Relaxed surfaces of CaBeC2O6 (C2/c)

Miller indices refer to the conventional cell with roughly a = 9.8 Å, b = 7.9 Å, c = 6.5 Å, beta = 126.3°. A slab's termination, or an adsorbate's site, needn't be the most stable one. Unless it was free, the lattice is the bulk crystal's, which may come from another functional.

A (10-1) slab (8 Be, 16 C, 8 Ca and 48 O atoms), relaxed in r2SCAN:
80
Lattice="7.8771 0 0 0 7.9449 0 0 0 26.7816" pbc="T T F"
O 1.382 3.011 7.639
O 2.557 6.984 7.639
C 0.405 2.201 7.729
C 3.534 6.174 7.729
O 0.627 0.911 7.754
O 7.062 2.56 7.78
O 3.311 4.884 7.754
O 4.753 6.533 7.78
Be 1.793 0.095 8.546
Ca 6.246 0.248 8.549
Be 2.146 4.067 8.546
Ca 5.57 4.22 8.549
O 4.53 1.917 8.711
O 7.285 5.889 8.711
C 3.422 2.028 9.297
C 0.517 6 9.297
O 2.656 1.021 9.551
O 1.283 4.994 9.551
O 3.032 3.209 9.685
O 0.906 7.182 9.685
O 6.914 1.326 10.577
O 4.901 5.298 10.577
O 6.625 3.524 10.698
O 5.191 7.497 10.698
C 7.371 2.494 10.931
C 4.445 6.466 10.931
O 0.622 2.577 11.462
O 3.317 6.55 11.462
Be 6.063 0.458 11.686
Be 5.753 4.431 11.686
Ca 1.648 0.293 11.775
Ca 2.291 4.265 11.775
O 3.246 1.964 12.298
O 0.692 5.936 12.298
C 4.42 2.325 12.516
C 7.395 6.297 12.516
O 4.672 3.606 12.571
O 7.143 7.579 12.571
O 5.396 1.494 12.709
O 6.42 5.467 12.709
O 1.457 3.627 14.073
O 2.481 7.6 14.073
O 0.734 1.515 14.211
O 3.205 5.488 14.211
C 0.482 2.797 14.265
C 3.457 6.769 14.265
O 7.185 3.158 14.483
O 4.631 7.13 14.483
Ca 6.229 0.856 15.007
Ca 5.586 4.829 15.007
Be 1.814 0.691 15.095
Be 2.124 4.663 15.095
O 4.56 2.544 15.32
O 7.255 6.517 15.32
C 3.432 2.628 15.851
C 0.506 6.6 15.851
O 2.686 1.597 16.083
O 1.252 5.57 16.083
O 2.976 3.796 16.204
O 0.963 7.768 16.204
O 6.971 1.912 17.097
O 4.845 5.885 17.097
O 5.221 0.128 17.231
O 6.595 4.1 17.231
C 7.361 3.094 17.484
C 4.455 7.067 17.484
O 0.592 3.205 18.071
O 3.347 7.178 18.071
Ca 1.631 0.901 18.233
Be 6.085 1.054 18.235
Ca 2.307 4.874 18.233
Be 5.731 5.027 18.235
O 7.25 0.238 19.028
O 3.124 2.561 19.002
O 4.566 4.21 19.028
O 0.815 6.534 19.002
O 5.32 2.11 19.143
C 4.343 2.92 19.053
O 6.496 6.083 19.143
C 7.472 6.893 19.053
